Relaxed structures: Fm-3m Ag(110) on I4122 CdAs2(100)

10 cells of Ag(110) on 3 of CdAs2(100), with [3-32] along [01-1]; the film is strained by −0.3% and −4.0% in the plane and +2.8% along its normal. The learned potential PET-MAD placed the film on the substrate, for up to three pairs of terminations. DFT then relaxed up to 6 Å on each side of the interface, with the rest of the substrate held and the rest of the film rigid, and the same atoms of each slab alone.

The interface (Ag80As72Cd36), relaxed in r2SCAN+rVV10:
188
Lattice="4.7008 7.9968 0 -9.4017 7.9968 0 0 0 48" pbc="T T F"
Cd 0.081 0.507 6.677
Cd -4.62 8.504 6.677
Cd 0.081 8.504 6.677
As -7.411 10.205 6.766
As -2.71 10.205 6.766
As 1.991 10.205 6.766
As -4.109 3.606 8.204
As 0.592 3.607 8.204
As -4.109 11.603 8.204
As -6.551 8.545 8.377
As -1.85 8.545 8.377
As 2.851 8.545 8.377
As -0.537 2.097 9.773
As -5.238 10.094 9.773
As -0.537 10.094 9.773
Cd -2.4 4.062 10.191
Cd 2.3 4.062 10.191
Cd -2.4 12.059 10.191
Cd -8.313 8.087 10.455
Cd -3.612 8.087 10.455
Cd 1.089 8.087 10.455
As -5.295 5.994 10.816
As -0.594 5.995 10.816
As -5.295 13.991 10.816
As -4.113 4.482 12.314
As 0.588 4.482 12.314
As -6.464 7.513 12.314
As -1.763 7.513 12.314
As 2.938 7.513 12.314
As -4.113 12.479 12.314
As -2.938 5.998 13.829
As 1.763 5.998 13.829
As -2.938 13.994 13.829
Cd 0 0 14.313
Cd -1.175 3.998 14.313
Cd -4.701 7.997 14.313
Cd 0 7.997 14.313
Cd -5.876 11.995 14.313
Cd -1.175 11.995 14.313
As -7.639 9.996 14.797
As -2.938 9.996 14.797
As 1.763 9.996 14.797
As -4.113 3.514 16.312
As 0.588 3.514 16.312
As -6.464 8.481 16.312
As -1.763 8.481 16.312
As 2.938 8.481 16.312
As -4.113 11.511 16.312
As -0.588 1.999 17.828
As -5.288 9.996 17.828
As -0.588 9.996 17.828
Cd -2.35 3.998 18.312
Cd 2.35 3.998 18.312
Cd -8.226 7.997 18.312
Cd -3.526 7.997 18.312
Cd 1.175 7.997 18.312
Cd -2.35 11.995 18.312
As -5.288 5.998 18.796
As -0.588 5.998 18.796
As -5.288 13.994 18.796
As -4.113 4.482 20.311
As 0.588 4.482 20.311
As -6.464 7.513 20.311
As -1.763 7.513 20.311
As 2.938 7.513 20.311
As -4.113 12.479 20.311
As -2.938 5.998 21.826
As 1.763 5.998 21.826
As -2.938 13.994 21.826
Cd 0 0 22.31
Cd -1.175 3.998 22.31
Cd -4.701 7.997 22.31
Cd 0 7.997 22.31
Cd -5.876 11.995 22.31
Cd -1.175 11.995 22.31
As -7.639 9.996 22.794
As -2.938 9.996 22.794
As 1.763 9.996 22.794
As -4.113 3.514 24.309
As 0.588 3.514 24.309
As -6.464 8.481 24.309
As -1.763 8.481 24.309
As 2.938 8.481 24.309
As -4.113 11.511 24.309
As -0.582 1.985 25.835
As -5.303 9.992 25.805
As -0.581 10.012 25.83
Cd -2.3 4.109 26.166
Cd 2.32 3.976 26.311
Cd 1.197 8.011 26.267
Cd -3.501 8.063 26.32
Cd -8.242 7.947 26.365
Cd -2.4 11.98 26.391
As -5.278 6.069 26.684
As -0.584 6.075 26.779
As -5.177 13.754 26.845
As -1.629 7.77 28.228
As 0.517 4.442 28.251
As -3.969 4.655 28.27
As 2.962 7.291 28.287
As -6.508 7.441 28.334
As -4.208 12.202 28.547
Cd -5.566 9.842 29.093
Cd -1.517 3.09 29.544
Cd -1.674 12.511 29.606
As -3.099 6.472 29.657
As -9.253 7.989 29.759
As 1.637 5.911 29.863
Ag 0.052 7.976 30.3
Ag -6.316 11.903 30.911
Ag -4.025 13.559 30.903
Ag 0.796 2.27 30.972
Ag -3.907 3.63 31.031
Ag -6.292 7.046 31.005
Ag -3.937 8.611 31.059
Ag 2.761 8.735 31.105
Ag -1.601 10.121 31.076
Ag -1.365 5.43 31.176
Ag -6.304 9.5 32.391
Ag -3.965 11.074 32.354
Ag -3.941 6.168 32.514
Ag 3.094 6.267 32.522
Ag -8.691 7.854 32.517
Ag -1.588 12.606 32.471
Ag -1.577 3.038 32.578
Ag 0.824 4.591 32.569
Ag -1.619 7.817 32.64
Ag 0.668 9.413 32.658
Ag -6.316 7.069 33.911
Ag -3.925 13.411 33.94
Ag 0.786 2.203 34.012
Ag -3.956 3.84 34.049
Ag 0.762 7.002 34.009
Ag 3.086 8.636 34.049
Ag -3.999 8.669 33.969
Ag -1.663 10.265 34.048
Ag -6.247 11.826 33.98
Ag -1.57 5.414 34.059
Ag -1.592 3.026 35.505
Ag 0.782 4.616 35.491
Ag 3.117 6.223 35.47
Ag -3.962 6.259 35.462
Ag -8.638 7.813 35.473
Ag -1.614 7.842 35.499
Ag -6.297 9.434 35.475
Ag 0.736 9.426 35.514
Ag -3.959 11.044 35.48
Ag -1.609 12.664 35.474
Ag 0.752 2.237 36.952
Ag -3.949 3.836 36.952
Ag -1.598 5.436 36.952
Ag -6.299 7.035 36.952
Ag 0.752 7.035 36.952
Ag -3.949 8.634 36.952
Ag 3.103 8.634 36.952
Ag -1.598 10.234 36.952
Ag -6.299 11.833 36.952
Ag -3.949 13.432 36.952
Ag -1.594 3.038 38.424
Ag 0.757 4.638 38.424
Ag -3.944 6.237 38.424
Ag 3.107 6.237 38.424
Ag -8.645 7.836 38.424
Ag -1.594 7.836 38.424
Ag -6.295 9.436 38.424
Ag 0.757 9.436 38.424
Ag -3.944 11.035 38.424
Ag -1.594 12.634 38.424
Ag 0.753 2.239 39.944
Ag -3.948 3.838 39.944
Ag -1.597 5.437 39.944
Ag -6.298 7.037 39.944
Ag 0.753 7.037 39.944
Ag -3.948 8.636 39.944
Ag 3.103 8.636 39.944
Ag -1.597 10.235 39.944
Ag -6.298 11.835 39.944
Ag -3.948 13.434 39.944
Ag -1.599 3.038 41.339
Ag 0.752 4.638 41.339
Ag -3.949 6.237 41.339
Ag 3.102 6.237 41.339
Ag -8.65 7.836 41.339
Ag -1.599 7.836 41.339
Ag -6.299 9.436 41.339
Ag 0.752 9.436 41.339
Ag -3.949 11.035 41.339
Ag -1.599 12.634 41.339

The strained slab of Fm-3m Ag(110) alone (Ag80), relaxed in r2SCAN+rVV10:
80
Lattice="4.7008 7.9968 0 -9.4017 7.9968 0 0 0 24" pbc="T T F"
Ag 0.763 2.232 6.867
Ag -3.941 3.834 6.867
Ag -1.588 5.432 6.867
Ag -6.292 7.033 6.868
Ag 0.762 7.032 6.87
Ag -3.942 8.633 6.868
Ag 3.116 8.627 6.868
Ag -1.59 10.229 6.869
Ag -6.289 11.829 6.867
Ag -3.94 13.43 6.868
Ag -1.586 3.032 8.262
Ag 0.764 4.631 8.266
Ag -3.94 6.232 8.264
Ag 3.112 6.23 8.267
Ag -8.638 7.83 8.268
Ag -1.592 7.829 8.266
Ag -6.29 9.431 8.268
Ag 0.766 9.432 8.264
Ag -3.939 11.031 8.267
Ag -1.589 12.629 8.265
Ag 0.763 2.233 9.788
Ag -3.936 3.832 9.787
Ag -1.586 5.43 9.787
Ag -6.286 7.03 9.789
Ag 0.765 7.03 9.788
Ag -3.937 8.63 9.788
Ag 3.113 8.63 9.787
Ag -1.585 10.228 9.786
Ag -6.287 11.828 9.79
Ag -3.936 13.428 9.789
Ag -1.588 3.03 11.259
Ag 0.763 4.63 11.259
Ag -3.937 6.229 11.258
Ag 3.115 6.23 11.259
Ag -8.639 7.83 11.259
Ag -1.586 7.828 11.258
Ag -6.287 9.428 11.259
Ag 0.763 9.428 11.258
Ag -3.936 11.027 11.26
Ag -1.585 12.626 11.259
Ag 0.763 2.23 12.746
Ag -3.938 3.829 12.746
Ag -1.588 5.428 12.746
Ag -6.288 7.028 12.746
Ag 0.763 7.028 12.746
Ag -3.938 8.627 12.746
Ag 3.113 8.627 12.746
Ag -1.588 10.226 12.746
Ag -6.288 11.826 12.746
Ag -3.938 13.425 12.746
Ag -1.583 3.031 14.218
Ag 0.767 4.631 14.218
Ag -3.933 6.23 14.218
Ag 3.118 6.23 14.218
Ag -8.634 7.829 14.218
Ag -1.583 7.829 14.218
Ag -6.284 9.429 14.218
Ag 0.767 9.429 14.218
Ag -3.933 11.028 14.218
Ag -1.583 12.627 14.218
Ag 0.764 2.231 15.738
Ag -3.937 3.831 15.738
Ag -1.587 5.43 15.738
Ag -6.287 7.029 15.738
Ag 0.764 7.03 15.738
Ag -3.937 8.629 15.738
Ag 3.114 8.629 15.738
Ag -1.587 10.228 15.738
Ag -6.287 11.828 15.738
Ag -3.937 13.427 15.738
Ag -1.588 3.031 17.133
Ag 0.762 4.63 17.133
Ag -3.938 6.23 17.133
Ag 3.113 6.23 17.133
Ag -8.639 7.829 17.133
Ag -1.588 7.829 17.133
Ag -6.289 9.428 17.133
Ag 0.763 9.429 17.133
Ag -3.938 11.028 17.133
Ag -1.588 12.627 17.133
